Relaxed structures: P63/mcm Sc5Si3(0001) on Fm-3m Cu(100)

2 cells of Sc5Si3(0001) on 17 of Cu(100), with [11-20] along [01-2]; the film is strained by +3.4% and −2.7% in the plane and −0.1% along its normal. The learned potential PET-MAD placed the film on the substrate, for up to three pairs of terminations. DFT then relaxed up to 6 Å on each side of the interface, with the rest of the substrate held and the rest of the film rigid, and the same atoms of each slab alone.

The interface (119 Cu, 40 Sc and 24 Si atoms), relaxed in r2SCAN+rVV10:
183
Lattice="2.5239 7.5718 0 -12.6197 5.0479 0 0 0 35.84" pbc="T T F"
Cu -5.048 2.523 6.528
Cu -2.524 2.523 6.528
Cu 0 2.523 6.528
Cu -10.096 5.047 6.528
Cu -7.572 5.047 6.528
Cu -5.048 5.047 6.528
Cu -2.524 5.047 6.528
Cu 0 5.047 6.528
Cu -10.096 7.571 6.528
Cu -7.572 7.571 6.528
Cu -5.048 7.57 6.528
Cu -2.524 7.571 6.528
Cu 0 7.57 6.528
Cu 2.524 7.571 6.528
Cu -10.096 10.095 6.528
Cu -7.572 10.095 6.528
Cu -5.048 10.094 6.528
Cu -1.263 1.261 8.246
Cu -8.834 3.784 8.246
Cu -6.311 3.784 8.246
Cu -3.787 3.784 8.246
Cu -1.263 3.784 8.246
Cu 1.261 3.784 8.246
Cu -11.358 6.308 8.246
Cu -8.834 6.308 8.246
Cu -6.311 6.308 8.246
Cu -3.787 6.308 8.246
Cu -1.263 6.308 8.246
Cu 1.261 6.308 8.246
Cu -8.834 8.832 8.246
Cu -6.311 8.832 8.246
Cu -3.787 8.832 8.246
Cu -1.263 8.832 8.246
Cu -8.834 11.356 8.246
Cu 0.001 0.001 10.024
Cu -5.047 2.525 10.024
Cu -2.523 2.525 10.024
Cu 0.001 2.525 10.024
Cu -10.095 5.049 10.024
Cu -7.571 5.049 10.024
Cu -5.047 5.049 10.024
Cu -2.523 5.049 10.024
Cu 0.001 5.049 10.024
Cu -10.095 7.573 10.024
Cu -7.571 7.573 10.024
Cu -5.047 7.573 10.024
Cu -2.523 7.573 10.024
Cu 0.001 7.573 10.024
Cu -10.095 10.097 10.024
Cu -7.571 10.097 10.024
Cu -5.047 10.097 10.024
Cu -1.262 1.262 11.777
Cu -8.834 3.786 11.777
Cu -6.31 3.786 11.777
Cu -3.786 3.786 11.777
Cu -1.262 3.786 11.777
Cu 1.262 3.786 11.777
Cu -11.358 6.31 11.777
Cu -8.834 6.31 11.777
Cu -6.31 6.31 11.777
Cu -3.786 6.31 11.777
Cu -1.262 6.31 11.777
Cu 1.262 6.31 11.777
Cu -8.834 8.834 11.777
Cu -6.31 8.834 11.777
Cu -3.786 8.834 11.777
Cu -1.262 8.834 11.777
Cu -8.834 11.358 11.777
Cu -2.513 2.54 13.534
Cu 0.007 5.062 13.544
Cu -2.525 7.551 13.549
Cu 0.019 7.574 13.548
Cu -5.067 10.084 13.549
Cu 0.005 0.017 13.562
Cu -5.038 2.51 13.57
Cu 0.013 2.549 13.552
Cu -5.049 5.025 13.552
Cu -2.527 5.026 13.557
Cu -10.091 5.052 13.568
Cu -7.575 5.061 13.558
Cu -5.086 7.546 13.551
Cu -10.079 7.599 13.557
Cu -7.576 7.579 13.605
Cu -10.089 10.12 13.572
Cu -7.584 10.088 13.578
Cu -1.217 1.326 15.32
Cu -8.81 3.78 15.321
Cu -6.316 3.778 15.298
Cu 1.266 3.87 15.314
Cu -3.826 6.241 15.305
Cu -11.345 6.341 15.332
Cu -1.231 6.265 15.304
Cu -3.866 8.767 15.268
Cu -1.189 8.807 15.29
Cu -3.748 3.721 15.398
Cu -1.264 3.835 15.367
Cu -8.848 6.31 15.366
Cu -6.307 6.309 15.402
Cu 1.242 6.411 15.41
Cu -8.854 8.85 15.416
Cu -6.303 8.814 15.436
Cu -8.865 11.401 15.357
Cu -2.495 7.475 16.875
Cu -5.152 2.275 16.968
Cu -2.363 2.466 17.142
Cu -5.072 4.892 17.08
Cu -10.196 7.49 17.114
Cu -7.53 10.124 17.076
Cu 0.04 2.926 17.201
Cu -9.988 4.937 17.18
Cu -7.553 5.115 17.192
Cu -7.643 7.516 17.202
Cu -10.217 10.231 17.157
Cu -5.017 10.261 17.199
Cu -2.57 5.091 17.282
Cu -0.076 5.272 17.3
Cu -0.088 7.629 17.255
Sc 0.015 0.406 17.551
Sc -5.006 7.52 17.729
Cu -3.97 3.333 18.605
Cu -8.904 8.961 18.62
Si -11.226 8.346 19.179
Si -3.642 9.61 19.197
Si -8.683 11.464 19.258
Si -2.114 1.264 19.368
Sc -1.856 7.372 19.45
Sc -1.305 3.944 19.52
Si -3.699 5.441 19.477
Sc -9.408 6.112 19.485
Sc -6.375 4.848 19.591
Sc 1.147 6.107 19.62
Si -7.159 7.566 19.636
Sc -6.299 10.247 19.579
Sc 0.256 1.176 20.766
Sc -4.736 7.589 20.859
Sc -4.067 2.754 20.967
Sc -9.144 9.17 21.016
Si -1.616 2.81 22.289
Si -5.194 5.053 22.304
Sc -2.442 5.493 22.34
Sc -7.565 6.388 22.347
Si -10.188 6.981 22.346
Si -6.671 9.12 22.304
Si -10.267 11.366 22.334
Sc -6.958 3.006 22.428
Sc -10.02 4.223 22.361
Sc 0.606 4.245 22.41
Sc 0.011 7.665 22.351
Si -2.595 8.256 22.415
Sc 0.21 1.168 23.811
Sc -3.998 2.856 23.81
Sc -4.838 7.478 23.811
Sc -9.046 9.166 23.81
Sc -1.27 3.939 25.207
Sc -6.382 4.848 25.234
Si -3.609 5.324 25.238
Sc -9.463 6.109 25.214
Sc 1.19 6.11 25.234
Sc -1.892 7.371 25.214
Si -11.303 8.375 25.237
Si -3.731 9.637 25.237
Sc -6.318 10.249 25.207
Si -8.657 11.634 25.238
Si -2.141 1.182 25.266
Si -7.189 7.491 25.266
Sc -4.006 2.854 26.626
Sc -9.053 9.164 26.626
Sc 0.231 1.191 26.833
Sc -4.817 7.501 26.833
Sc -6.939 2.938 27.94
Sc 0.633 4.199 27.94
Sc -10.053 4.264 27.913
Sc -2.481 5.525 27.913
Sc -7.515 6.459 27.963
Sc 0.057 7.721 27.963
Si -1.692 2.9 28.111
Si -5.199 4.946 28.125
Si -6.74 9.21 28.111
Si -10.247 11.255 28.125
Si -10.099 7.065 28.177
Si -2.527 8.327 28.177
Sc -4.003 2.894 29.467
Sc -9.05 9.204 29.467

The strained slab of P63/mcm Sc5Si3(0001) alone (40 Sc and 24 Si atoms), relaxed in r2SCAN+rVV10:
64
Lattice="2.5239 7.5718 0 -12.6197 5.0479 0 0 0 25.6" pbc="T T F"
Sc 0.237 1.176 7.113
Sc -4.811 7.486 7.113
Si -3.592 5.426 8.443
Si -11.325 8.371 8.377
Si -3.753 9.633 8.377
Si -8.64 11.736 8.442
Si -2.081 1.164 8.46
Si -7.129 7.474 8.46
Sc -1.3 3.889 8.631
Sc -6.348 10.199 8.631
Sc -6.302 4.86 8.688
Sc 1.27 6.122 8.688
Sc -9.469 6.213 8.662
Sc -1.897 7.475 8.662
Sc -3.994 2.879 9.774
Sc -9.042 9.189 9.774
Sc 0.241 1.212 9.967
Sc -4.807 7.522 9.967
Si -1.619 2.868 11.327
Si -6.667 9.178 11.327
Sc -6.915 3.004 11.377
Sc -9.991 4.268 11.359
Sc 0.656 4.265 11.377
Si -5.182 5.055 11.351
Sc -2.419 5.53 11.359
Sc -7.53 6.431 11.391
Si -10.126 7.052 11.362
Sc 0.042 7.693 11.391
Si -2.554 8.314 11.362
Si -10.23 11.364 11.351
Sc 0.235 1.205 12.809
Sc -3.973 2.893 12.808
Sc -4.813 7.515 12.809
Sc -9.021 9.203 12.808
Sc -1.245 3.977 14.205
Sc -6.357 4.886 14.232
Si -3.584 5.362 14.236
Sc -9.438 6.146 14.212
Sc 1.215 6.147 14.232
Sc -1.866 7.408 14.212
Si -11.277 8.413 14.235
Si -3.705 9.674 14.235
Sc -6.293 10.286 14.205
Si -8.632 11.672 14.236
Si -2.115 1.219 14.264
Si -7.163 7.529 14.264
Sc -3.98 2.892 15.624
Sc -9.028 9.201 15.624
Sc 0.256 1.228 15.831
Sc -4.792 7.538 15.831
Sc -6.914 2.975 16.938
Sc 0.658 4.237 16.938
Sc -10.027 4.301 16.911
Sc -2.456 5.563 16.911
Sc -7.49 6.497 16.961
Sc 0.082 7.758 16.961
Si -1.667 2.937 17.109
Si -5.174 4.983 17.123
Si -6.714 9.247 17.109
Si -10.222 11.293 17.123
Si -10.073 7.103 17.175
Si -2.502 8.365 17.175
Sc -3.977 2.932 18.465
Sc -9.025 9.242 18.465

The interface (119 Cu, 40 Sc and 24 Si atoms), relaxed in r2SCAN+rVV10:
183
Lattice="2.5239 7.5718 0 -12.6197 5.0479 0 0 0 35.84" pbc="T T F"
Cu -5.048 2.523 6.979
Cu -2.524 2.523 6.979
Cu 0 2.523 6.979
Cu -10.096 5.047 6.979
Cu -7.572 5.047 6.979
Cu -5.048 5.047 6.979
Cu -2.524 5.047 6.979
Cu 0 5.047 6.979
Cu -10.096 7.571 6.979
Cu -7.572 7.571 6.979
Cu -5.048 7.57 6.979
Cu -2.524 7.571 6.979
Cu 0 7.57 6.979
Cu 2.524 7.571 6.979
Cu -10.096 10.095 6.979
Cu -7.572 10.095 6.979
Cu -5.048 10.094 6.979
Cu -1.263 1.261 8.697
Cu -8.834 3.784 8.697
Cu -6.311 3.784 8.697
Cu -3.787 3.784 8.697
Cu -1.263 3.784 8.697
Cu 1.261 3.784 8.697
Cu -11.358 6.308 8.697
Cu -8.834 6.308 8.697
Cu -6.311 6.308 8.697
Cu -3.787 6.308 8.697
Cu -1.263 6.308 8.697
Cu 1.261 6.308 8.697
Cu -8.834 8.832 8.697
Cu -6.311 8.832 8.697
Cu -3.787 8.832 8.697
Cu -1.263 8.832 8.697
Cu -8.834 11.356 8.697
Cu 0.001 0.001 10.475
Cu -5.047 2.525 10.475
Cu -2.523 2.525 10.475
Cu 0.001 2.525 10.475
Cu -10.095 5.049 10.475
Cu -7.571 5.049 10.475
Cu -5.047 5.049 10.475
Cu -2.523 5.049 10.475
Cu 0.001 5.049 10.475
Cu -10.095 7.573 10.475
Cu -7.571 7.573 10.475
Cu -5.047 7.573 10.475
Cu -2.523 7.573 10.475
Cu 0.001 7.573 10.475
Cu -10.095 10.097 10.475
Cu -7.571 10.097 10.475
Cu -5.047 10.097 10.475
Cu -1.262 1.262 12.229
Cu -8.834 3.786 12.229
Cu -6.31 3.786 12.229
Cu -3.786 3.786 12.229
Cu -1.262 3.786 12.229
Cu 1.262 3.786 12.229
Cu -11.358 6.31 12.229
Cu -8.834 6.31 12.229
Cu -6.31 6.31 12.229
Cu -3.786 6.31 12.229
Cu -1.262 6.31 12.229
Cu 1.262 6.31 12.229
Cu -8.834 8.834 12.229
Cu -6.31 8.834 12.229
Cu -3.786 8.834 12.229
Cu -1.262 8.834 12.229
Cu -8.834 11.358 12.229
Cu -0.07 5.008 13.929
Cu -9.999 7.651 13.866
Cu -5.08 2.593 13.974
Cu -0.052 2.559 13.988
Cu -5.004 5.086 14.012
Cu -2.5 5.16 14.044
Cu -5.066 7.586 14.022
Cu -0.087 7.647 13.962
Cu -10.138 10.093 13.953
Cu -5.106 10.093 13.966
Cu -9.974 4.942 14.074
Cu -7.491 4.989 14.069
Cu -7.552 7.483 14.056
Cu 2.518 7.561 14.088
Cu -2.569 7.689 14.08
Cu -2.543 2.596 14.167
Cu -7.647 10.038 14.162
Cu -11.117 6.524 15.427
Cu 0.933 6.273 15.578
Cu -6.098 3.768 15.884
Cu -3.699 4.074 15.871
Cu -6.111 6.298 15.88
Cu -3.721 6.456 15.901
Cu -11.308 8.973 15.861
Cu -4.212 8.96 15.886
Cu -8.48 3.48 16.023
Cu -8.941 8.326 15.965
Cu -6.532 8.657 15.953
Cu -4.4 1.784 16.078
Cu -1.212 4.702 16.132
Cu -8.548 6.003 16.06
Cu -9.438 10.593 16.141
Cu -2.192 1.054 16.193
Cu -1.4 7.014 16.198
Cu -0.47 2.527 16.433
Cu -0.057 0.199 16.64
Cu -10.406 4.636 16.599
Cu -2.473 3.252 17.713
Cu -6.904 5.064 17.735
Cu -10.912 6.947 17.701
Cu -7.611 9.862 17.695
Cu -3.275 7.951 17.784
Cu 0.701 6.499 17.871
Cu -4.38 5.287 18.038
Cu -5.051 2.973 18.13
Cu -4.913 10.149 18.079
Cu -8.507 7.399 18.19
Cu -10.081 9.251 18.189
Cu 0.167 3.989 18.265
Cu -0.976 8.613 18.289
Cu -9.389 11.503 18.488
Sc -5.865 7.608 18.621
Sc -1.74 5.875 18.744
Sc -0.788 1.354 18.902
Sc -9.265 4.734 18.864
Si -4.039 6.103 20.308
Sc -3.238 3.301 20.398
Sc -6.26 4.543 20.355
Si -8.023 6.776 20.408
Sc -10.687 7.515 20.45
Sc -3.126 8.761 20.393
Sc -8.267 9.632 20.446
Si -5.583 10.07 20.38
Si -0.552 3.78 20.518
Sc 1.295 5.809 20.478
Si -0.475 7.993 20.466
Si -11.588 4.848 20.6
Sc -1.728 5.959 21.833
Sc -5.855 7.642 21.796
Sc -0.855 1.362 21.88
Sc -9.182 4.688 21.854
Si -2.036 3.531 23.282
Sc 0.737 3.985 23.31
Sc -4.406 4.86 23.304
Si -6.994 5.51 23.293
Si -11.065 6.337 23.273
Si 0.552 6.755 23.29
Si -3.509 7.606 23.283
Sc -8.822 7.791 23.304
Sc -1.262 9.046 23.305
Si -7.067 9.827 23.269
Sc -4.307 10.288 23.285
Sc -9.446 11.18 23.315
Sc -0.829 1.349 24.761
Sc -9.242 4.701 24.761
Sc -1.671 5.963 24.761
Sc -5.877 7.658 24.761
Sc -3.211 3.335 26.167
Si -0.45 3.784 26.215
Sc -6.304 4.594 26.173
Si -11.612 4.727 26.2
Sc 1.268 5.856 26.173
Si -4.04 5.989 26.2
Si -8.109 6.873 26.195
Sc -10.72 7.462 26.175
Si -0.538 8.135 26.195
Sc -3.149 8.723 26.175
Sc -8.258 9.645 26.167
Si -5.498 10.094 26.215
Sc -0.826 1.308 27.759
Sc -9.234 4.74 27.759
Sc -1.663 6.002 27.759
Sc -5.874 7.618 27.759
Si -2.146 3.507 28.834
Si -7.194 9.817 28.834
Sc 0.612 3.956 28.915
Sc -4.34 5.018 28.947
Si -6.921 5.376 28.95
Si -11.039 6.49 28.926
Si 0.65 6.637 28.95
Si -3.467 7.752 28.926
Sc -4.436 10.266 28.915
Sc -9.387 11.328 28.947
Sc -8.717 7.663 28.964
Sc -1.145 8.925 28.964

The strained slab of P63/mcm Sc5Si3(0001) alone (40 Sc and 24 Si atoms), relaxed in r2SCAN+rVV10:
64
Lattice="2.5239 7.5718 0 -12.6197 5.0479 0 0 0 23.04" pbc="T T F"
Sc -0.811 1.381 6.495
Sc -9.235 4.813 6.497
Sc -1.664 6.074 6.497
Sc -5.86 7.689 6.495
Si -0.472 3.855 7.737
Si -5.52 10.165 7.736
Si -11.626 4.812 7.795
Si -4.054 6.074 7.796
Si -8.119 6.935 7.81
Si -0.547 8.197 7.809
Sc -6.367 4.727 8.126
Sc 1.205 5.989 8.126
Sc -10.755 7.466 8.121
Sc -3.183 8.728 8.121
Sc -3.178 3.408 8.156
Sc -8.226 9.717 8.156
Sc -0.863 1.43 9.355
Sc -9.28 4.757 9.355
Sc -1.708 6.02 9.355
Sc -5.91 7.741 9.355
Si -2.065 3.596 10.844
Si -7.024 5.56 10.825
Si -11.094 6.432 10.825
Si 0.548 6.822 10.825
Si -3.522 7.694 10.825
Si -7.113 9.906 10.845
Sc -3.789 1.536 10.873
Sc -6.862 2.789 10.857
Sc 0.71 4.051 10.856
Sc -4.413 4.952 10.878
Sc -8.837 7.845 10.873
Sc -9.461 11.262 10.878
Sc -0.848 1.422 12.301
Sc -9.261 4.775 12.302
Sc -1.689 6.037 12.302
Sc -5.895 7.732 12.301
Sc -3.229 3.409 13.707
Sc -6.322 4.668 13.713
Si -11.631 4.801 13.74
Sc 1.25 5.93 13.713
Si -4.059 6.062 13.74
Si -8.128 6.947 13.735
Sc -10.739 7.535 13.716
Si -0.556 8.209 13.735
Sc -3.167 8.797 13.716
Sc -8.277 9.719 13.707
Si -0.468 3.858 13.756
Si -5.516 10.168 13.756
Sc -0.845 1.382 15.3
Sc -9.253 4.813 15.3
Sc -1.681 6.075 15.3
Sc -5.892 7.692 15.3
Si -2.164 3.581 16.375
Si -7.212 9.891 16.375
Sc 0.594 4.03 16.455
Sc -4.358 5.092 16.488
Si -6.94 5.449 16.491
Si -11.057 6.564 16.466
Si 0.632 6.711 16.491
Sc -8.735 7.737 16.504
Si -3.485 7.826 16.466
Sc -1.164 8.999 16.504
Sc -4.454 10.34 16.455
Sc -9.406 11.402 16.488

The interface (119 Cu, 40 Sc and 24 Si atoms), relaxed in r2SCAN+rVV10:
183
Lattice="2.5239 7.5718 0 -12.6197 5.0479 0 0 0 35.84" pbc="T T F"
Cu -5.048 2.523 6.72
Cu -2.524 2.523 6.72
Cu 0 2.523 6.72
Cu -10.096 5.047 6.72
Cu -7.572 5.047 6.72
Cu -5.048 5.047 6.72
Cu -2.524 5.047 6.72
Cu 0 5.047 6.72
Cu -10.096 7.571 6.72
Cu -7.572 7.571 6.72
Cu -5.048 7.57 6.72
Cu -2.524 7.571 6.72
Cu 0 7.57 6.72
Cu 2.524 7.571 6.72
Cu -10.096 10.095 6.72
Cu -7.572 10.095 6.72
Cu -5.048 10.094 6.72
Cu -1.263 1.261 8.438
Cu -8.834 3.784 8.438
Cu -6.311 3.784 8.438
Cu -3.787 3.784 8.438
Cu -1.263 3.784 8.438
Cu 1.261 3.784 8.438
Cu -11.358 6.308 8.438
Cu -8.834 6.308 8.438
Cu -6.311 6.308 8.438
Cu -3.787 6.308 8.438
Cu -1.263 6.308 8.438
Cu 1.261 6.308 8.438
Cu -8.834 8.832 8.438
Cu -6.311 8.832 8.438
Cu -3.787 8.832 8.438
Cu -1.263 8.832 8.438
Cu -8.834 11.356 8.438
Cu 0.001 0.001 10.216
Cu -5.047 2.525 10.216
Cu -2.523 2.525 10.216
Cu 0.001 2.525 10.216
Cu -10.095 5.049 10.216
Cu -7.571 5.049 10.216
Cu -5.047 5.049 10.216
Cu -2.523 5.049 10.216
Cu 0.001 5.049 10.216
Cu -10.095 7.573 10.216
Cu -7.571 7.573 10.216
Cu -5.047 7.573 10.216
Cu -2.523 7.573 10.216
Cu 0.001 7.573 10.216
Cu -10.095 10.097 10.216
Cu -7.571 10.097 10.216
Cu -5.047 10.097 10.216
Cu -1.262 1.262 11.97
Cu -8.834 3.786 11.97
Cu -6.31 3.786 11.97
Cu -3.786 3.786 11.97
Cu -1.262 3.786 11.97
Cu 1.262 3.786 11.97
Cu -11.358 6.31 11.97
Cu -8.834 6.31 11.97
Cu -6.31 6.31 11.97
Cu -3.786 6.31 11.97
Cu -1.262 6.31 11.97
Cu 1.262 6.31 11.97
Cu -8.834 8.834 11.97
Cu -6.31 8.834 11.97
Cu -3.786 8.834 11.97
Cu -1.262 8.834 11.97
Cu -8.834 11.358 11.97
Cu -5.08 2.493 13.733
Cu -2.532 2.503 13.745
Cu 0.031 2.561 13.748
Cu -5.055 5.018 13.749
Cu -2.544 5.029 13.727
Cu -12.603 5.089 13.734
Cu 0.009 5.056 13.737
Cu -2.548 7.534 13.721
Cu -10.069 7.612 13.735
Cu 0.005 7.573 13.748
Cu -10.097 10.132 13.736
Cu -7.572 10.112 13.744
Cu -7.563 5.03 13.754
Cu -10.083 5.084 13.754
Cu -5.054 7.536 13.775
Cu -7.563 7.56 13.759
Cu -5.052 10.066 13.775
Cu -1.195 1.293 15.48
Cu -3.846 3.711 15.498
Cu -8.845 3.815 15.521
Cu -1.272 3.799 15.484
Cu -1.278 6.289 15.475
Cu 1.279 6.343 15.538
Cu -11.261 6.449 15.537
Cu -6.33 8.79 15.526
Cu -1.345 8.77 15.475
Cu -8.849 8.897 15.504
Cu -8.872 11.457 15.49
Cu -6.317 3.693 15.564
Cu 1.291 3.893 15.565
Cu -6.289 6.209 15.579
Cu -3.775 6.224 15.56
Cu -8.784 6.346 15.559
Cu -3.771 8.717 15.578
Cu -2.594 2.42 17.14
Cu 0.047 7.617 17.187
Cu -7.709 10.233 17.181
Cu 0.012 2.682 17.297
Cu -2.542 4.841 17.287
Cu -0.141 5.2 17.338
Cu -12.509 5.252 17.256
Cu -7.481 7.604 17.315
Cu -5.126 9.917 17.252
Cu -5.078 4.781 17.418
Cu -7.594 4.955 17.38
Cu -10.001 5.263 17.395
Cu -4.988 7.395 17.375
Cu -9.981 7.81 17.391
Cu -5.084 2.312 17.5
Cu -2.372 7.307 17.494
Cu -10.228 10.288 17.574
Si -8.671 11.596 18.981
Si -3.668 5.777 19.054
Si -1.004 8.698 19.124
Si -6.921 3.439 19.168
Si 0.657 4.378 19.3
Sc -1.663 3.133 19.386
Sc 1.336 7.199 19.42
Si -8.641 7.288 19.383
Sc -6.732 9.325 19.382
Sc -6.254 6.162 19.464
Sc -11.348 6.763 19.471
Sc -3.769 8.417 19.529
Sc -1.379 6.165 20.342
Sc -4.558 3.451 20.385
Sc -8.978 4.803 20.433
Sc -9.631 9.585 20.514
Sc -2.294 1.256 22.02
Si -2.423 4.072 22.013
Si -6.505 4.918 22.006
Si 1.04 6.13 21.995
Si -10.08 7.081 22.008
Si -2.506 8.428 22.031
Sc 0.19 3.412 22.061
Sc -4.251 6.375 22.077
Sc -7.343 7.576 22.118
Sc -4.861 9.782 22.125
Si -7.488 10.349 22.088
Sc -11.833 5.034 22.159
Sc -1.299 6.215 23.448
Sc -4.666 3.276 23.45
Sc -8.853 4.946 23.469
Sc -9.747 9.537 23.482
Sc -1.723 3.138 24.886
Sc -6.145 6.03 24.894
Sc -11.271 6.934 24.91
Sc 1.427 7.292 24.894
Si -8.492 7.391 24.938
Sc -3.699 8.196 24.91
Si -0.92 8.653 24.938
Sc -6.77 9.448 24.886
Si -7.047 3.283 24.954
Si 0.525 4.545 24.954
Si -3.543 5.428 24.952
Si -8.591 11.738 24.952
Sc -4.661 3.256 26.397
Sc -8.871 4.952 26.398
Sc -1.299 6.214 26.398
Sc -9.709 9.565 26.397
Sc -2.283 1.274 27.633
Sc -7.331 7.584 27.633
Sc 0.172 3.448 27.664
Sc -11.818 5.063 27.67
Sc -4.246 6.325 27.67
Sc -4.876 9.758 27.664
Si -2.466 4.104 27.923
Si -6.512 4.855 27.924
Si 1.059 6.117 27.924
Si -10.036 7.138 27.943
Si -2.464 8.4 27.943
Si -7.514 10.413 27.923
Sc -4.685 3.271 29.258
Sc -8.895 4.956 29.258
Sc -1.324 6.218 29.258
Sc -9.733 9.58 29.258

The strained slab of P63/mcm Sc5Si3(0001) alone (40 Sc and 24 Si atoms), relaxed in r2SCAN+rVV10:
64
Lattice="2.5239 7.5718 0 -12.6197 5.0479 0 0 0 23.04" pbc="T T F"
Si -7.059 3.174 6.493
Sc -1.801 3.217 6.508
Si 0.512 4.436 6.493
Si -3.592 5.499 6.476
Sc -6.185 5.905 6.53
Sc 1.387 7.167 6.53
Sc -6.849 9.527 6.508
Si -8.64 11.809 6.476
Sc -11.171 6.936 6.561
Si -8.422 7.386 6.622
Sc -3.599 8.198 6.561
Si -0.851 8.648 6.621
Sc -4.663 3.287 7.689
Sc -8.869 4.891 7.692
Sc -1.297 6.153 7.692
Sc -9.711 9.597 7.689
Sc -2.252 1.258 9.292
Sc 0.19 3.414 9.273
Si -2.44 4.044 9.284
Si -6.504 4.887 9.289
Sc -11.81 5.062 9.28
Si 1.068 6.149 9.289
Sc -4.238 6.324 9.28
Si -10.05 7.121 9.256
Sc -7.3 7.568 9.292
Si -2.478 8.383 9.256
Sc -4.858 9.724 9.273
Si -7.488 10.354 9.284
Sc -4.669 3.241 10.73
Sc -8.873 4.935 10.731
Sc -1.301 6.197 10.731
Sc -9.717 9.55 10.729
Sc -1.716 3.126 12.137
Sc -6.138 6.018 12.145
Sc 1.434 7.28 12.145
Sc -6.763 9.436 12.137
Si -7.04 3.271 12.205
Si 0.532 4.533 12.205
Si -3.537 5.416 12.203
Sc -11.264 6.922 12.161
Si -8.485 7.379 12.189
Sc -3.692 8.184 12.161
Si -0.913 8.641 12.189
Si -8.584 11.726 12.203
Sc -4.654 3.244 13.648
Sc -8.864 4.94 13.649
Sc -1.292 6.202 13.649
Sc -9.702 9.553 13.648
Sc -2.276 1.262 14.884
Sc 0.179 3.436 14.915
Sc -11.811 5.051 14.921
Sc -4.239 6.313 14.921
Sc -7.324 7.572 14.884
Sc -4.869 9.746 14.915
Si -2.459 4.092 15.174
Si -6.505 4.843 15.175
Si 1.066 6.105 15.175
Si -10.029 7.126 15.194
Si -2.457 8.388 15.194
Si -7.507 10.402 15.174
Sc -4.678 3.259 16.509
Sc -8.888 4.944 16.509
Sc -1.317 6.206 16.509
Sc -9.726 9.568 16.509
